Relaxed structures: I-42d SiO2(001) on Pnma P2O5(100)

3 cells of SiO2(001) on 2 of P2O5(100), with [010] along [010]; the film is strained by +0.0% and −3.2% in the plane and +0.9% along its normal. The learned potential PET-MAD placed the film on the substrate, for up to three pairs of terminations. DFT then relaxed up to 6 Å on each side of the interface, with the rest of the substrate held and the rest of the film rigid, and the same atoms of each slab alone.

The interface (140 O, 32 P and 30 Si atoms), relaxed in r2SCAN+rVV10:
202
Lattice="4.8876 0 0 0 14.1895 0 0 0 51.2" pbc="T T F"
O 3.651 6.561 6.864
O 3.651 13.655 6.864
P 3.666 5.934 8.157
P 3.666 13.029 8.157
O 0.006 4.971 8.439
O 0.006 12.065 8.439
O 2.451 4.96 8.456
O 2.451 12.054 8.456
O 3.665 2.228 8.564
O 3.665 9.322 8.564
P 1.223 4.912 9.447
O 3.667 6.874 9.441
P 1.223 12.006 9.447
O 3.667 13.969 9.441
P 3.665 1.339 9.7
P 3.665 8.433 9.7
O 1.217 3.374 9.798
O 1.217 10.468 9.798
O 1.219 5.878 10.521
O 1.219 12.973 10.521
O 0.008 1.429 10.69
O 2.433 1.428 10.689
O 0.008 8.523 10.69
O 2.433 8.523 10.689
P 1.22 2.371 11.008
P 1.22 9.466 11.008
O 3.665 4.155 11.358
O 3.665 11.25 11.358
O 1.221 2.894 12.365
O 1.221 9.989 12.365
P 3.666 4.648 12.727
P 3.666 11.743 12.727
O 2.451 5.58 13.075
O 4.88 5.58 13.075
O 2.451 12.675 13.075
O 4.88 12.675 13.075
O 3.666 1.127 13.158
O 3.666 8.222 13.158
O 3.666 3.616 13.906
O 3.666 10.711 13.906
P 1.222 5.626 14.055
P 1.222 12.721 14.055
P 3.666 2.079 14.239
P 3.666 9.174 14.239
O 1.222 0.068 14.388
O 1.222 7.163 14.388
O 1.222 4.675 15.136
O 1.222 11.77 15.136
O 0.007 2.032 15.219
O 2.437 2.032 15.219
O 0.007 9.127 15.219
O 2.437 9.127 15.219
P 1.222 1.107 15.56
P 1.222 8.202 15.56
O 3.666 6.475 15.888
O 3.666 13.57 15.888
O 1.222 0.62 16.929
O 1.222 7.714 16.929
P 3.666 5.988 17.257
P 3.666 13.082 17.257
O 2.451 5.062 17.598
O 4.88 5.062 17.598
O 2.451 12.157 17.598
O 4.88 12.157 17.598
O 3.666 2.42 17.681
O 3.666 9.515 17.681
O 3.666 7.026 18.429
O 3.666 14.121 18.429
P 1.222 5.016 18.578
P 1.222 12.111 18.578
P 3.666 1.468 18.762
P 3.666 8.563 18.762
O 1.222 3.479 18.911
O 1.222 10.574 18.911
O 0.007 1.515 19.742
O 2.437 1.515 19.742
O 1.222 5.967 19.659
O 0.007 8.61 19.742
O 2.437 8.61 19.742
O 1.222 13.062 19.659
P 1.221 2.433 20.076
P 1.222 9.543 20.105
O 3.659 4.092 20.434
O 3.351 11.672 20.949
O 1.239 2.94 21.444
O 1.196 9.941 21.497
P 3.666 4.506 21.824
O 3.978 1.041 22.112
O 2.455 5.43 22.24
O 4.867 5.464 22.19
O 3.776 8.094 22.255
P 3.82 12.035 22.285
O 0.137 12.775 22.616
O 3.687 3.455 22.996
P 3.729 1.899 23.233
P 1.197 5.321 23.173
O 3.863 10.585 23.19
P 3.688 9.108 23.279
O 2.619 12.701 23.266
O 1.225 6.831 23.716
O 2.297 1.684 23.877
O 2.287 9.044 24.091
O 1.129 4.29 24.169
O 4.726 1.791 24.489
O 4.709 8.712 24.547
P 1.221 8.072 24.596
P 1.838 12.455 24.566
O 0.913 11.365 24.826
P 1.247 1.238 24.917
O 1.11 13.906 24.86
O 2.931 12.456 25.72
O 1.571 7.71 26.022
O 2.952 4.169 26.242
O 1.593 1.713 26.281
O 2.391 10.046 26.892
Si 2.742 11.621 27.127
Si 2.337 3.114 27.164
Si 2.276 8.512 27.33
O 3.66 7.759 27.653
O 4.178 11.584 27.812
O 3.429 2.257 28.073
O 1.023 3.448 28.076
O 1.694 12.41 28.072
O 1.215 8.338 28.493
Si 4.688 2.829 28.918
Si 4.673 7.739 28.939
Si 0.315 12.173 28.893
O 0.083 6.333 29.617
O 4.531 13.433 29.623
O 0.44 1.671 29.86
O 4.085 3.938 29.941
O 4.043 8.78 29.993
O 0.6 11.047 30.006
Si 4.792 0.426 30.708
Si 4.674 5.194 30.733
Si 4.747 9.929 30.887
O 3.474 0.865 31.546
O 1.114 4.764 31.56
O 3.555 5.767 31.743
O 3.52 10.547 31.729
O 1.039 14.09 31.729
O 1.053 9.289 31.761
Si 2.296 0.46 32.579
Si 2.296 5.19 32.579
Si 2.296 9.92 32.579
O 1.728 1.642 33.514
O 2.862 4.006 33.512
O 1.728 6.372 33.514
O 2.862 8.736 33.512
O 1.728 11.102 33.514
O 2.862 13.465 33.512
Si 2.297 2.824 34.449
Si 2.297 7.554 34.449
Si 2.297 12.284 34.449
O 3.519 2.277 35.353
O 1.076 3.37 35.357
O 3.519 7.007 35.353
O 1.076 8.1 35.357
O 3.519 11.737 35.353
O 1.076 12.83 35.357
Si 4.74 2.825 36.258
Si 4.74 7.555 36.258
Si 4.74 12.284 36.258
O 0.418 1.641 37.192
O 4.172 4.007 37.193
O 0.418 6.371 37.192
O 4.172 8.737 37.193
O 0.418 11.1 37.192
O 4.172 13.467 37.193
Si 4.741 0.459 38.129
Si 4.741 5.189 38.129
Si 4.741 9.919 38.129
O 3.506 0.978 39.035
O 3.506 5.707 39.035
O 3.506 10.437 39.035
O 1.049 4.669 39.073
O 1.049 9.399 39.073
O 1.049 14.129 39.073
Si 2.356 0.295 39.941
Si 2.356 5.025 39.941
Si 2.356 9.755 39.941
O 2.91 3.664 40.591
O 2.91 8.394 40.591
O 2.91 13.124 40.591
O 1.987 1.29 41.159
O 1.987 6.02 41.159
O 1.987 10.75 41.159
Si 2.611 2.629 41.793
Si 2.611 7.359 41.793
Si 2.611 12.088 41.793
O 4.036 2.384 42.521
O 4.036 7.113 42.521
O 4.036 11.843 42.521
O 1.571 3.227 42.867
O 1.571 7.956 42.867
O 1.571 12.686 42.867
Si 0.066 3.409 43.367
Si 0.066 8.139 43.367
Si 0.066 12.869 43.367
O 4.469 4.488 44.307
O 4.469 9.218 44.307
O 4.469 13.948 44.307

The strained slab of I-42d SiO2(001) alone (60 O and 30 Si atoms), relaxed in r2SCAN+rVV10:
90
Lattice="4.8876 0 0 0 14.1895 0 0 0 32" pbc="T T F"
O 2.152 10.014 7.287
O 2.79 5.057 7.834
O 3.923 11.958 8.157
Si 2.241 3.737 8.323
O 3.683 7.885 8.313
Si 2.51 11.224 8.363
Si 2.43 8.878 8.482
O 0.715 3.377 8.579
O 3.152 2.461 8.745
O 1.466 12.409 8.7
O 1.235 7.957 8.939
Si 0.038 12.133 9.414
Si 4.707 7.517 9.51
Si 4.521 2.731 9.59
O 2.686 10.105 9.566
O 0.005 6.011 10.051
O 0.309 1.44 10.25
O 0.251 10.81 10.286
O 4.338 13.247 10.419
O 4.081 3.711 10.791
O 4.234 8.349 10.817
Si 4.747 0.32 11.325
Si 4.668 5.107 11.361
Si 4.697 9.769 11.422
O 3.514 0.9 12.2
O 1.15 4.748 12.154
O 1.109 9.38 12.294
O 3.563 10.458 12.336
O 1.085 14.11 12.286
O 3.58 5.746 12.356
Si 2.313 0.455 13.19
Si 2.313 5.184 13.19
Si 2.313 9.914 13.19
O 1.745 1.637 14.125
O 2.879 4 14.124
O 1.745 6.367 14.125
O 2.879 8.73 14.124
O 1.745 11.097 14.125
O 2.879 13.46 14.124
Si 2.314 2.819 15.061
Si 2.314 7.549 15.061
Si 2.314 12.279 15.061
O 3.536 2.272 15.965
O 1.093 3.365 15.968
O 3.536 7.002 15.965
O 1.093 8.095 15.968
O 3.536 11.732 15.965
O 1.093 12.825 15.968
Si 4.757 2.819 16.87
Si 4.757 7.549 16.87
Si 4.757 12.279 16.87
O 0.435 1.635 17.804
O 4.188 4.002 17.805
O 0.435 6.365 17.804
O 4.188 8.732 17.805
O 0.435 11.095 17.804
O 4.188 13.462 17.805
Si 4.757 0.454 18.741
Si 4.757 5.184 18.741
Si 4.757 9.914 18.741
O 3.523 0.972 19.647
O 3.523 5.702 19.647
O 3.523 10.432 19.647
O 1.066 4.664 19.685
O 1.066 9.394 19.685
O 1.066 14.123 19.685
Si 2.373 0.29 20.553
Si 2.373 5.02 20.553
Si 2.373 9.75 20.553
O 2.926 3.659 21.203
O 2.926 8.389 21.203
O 2.926 13.119 21.203
O 2.004 1.285 21.77
O 2.004 6.015 21.77
O 2.004 10.745 21.77
Si 2.628 2.623 22.404
Si 2.628 7.353 22.404
Si 2.628 12.083 22.404
O 4.053 2.378 23.132
O 4.053 7.108 23.132
O 4.053 11.838 23.132
O 1.587 3.221 23.479
O 1.587 7.951 23.479
O 1.587 12.681 23.479
Si 0.082 3.404 23.978
Si 0.082 8.134 23.978
Si 0.082 12.864 23.978
O 4.486 4.483 24.918
O 4.486 9.213 24.918
O 4.486 13.942 24.918
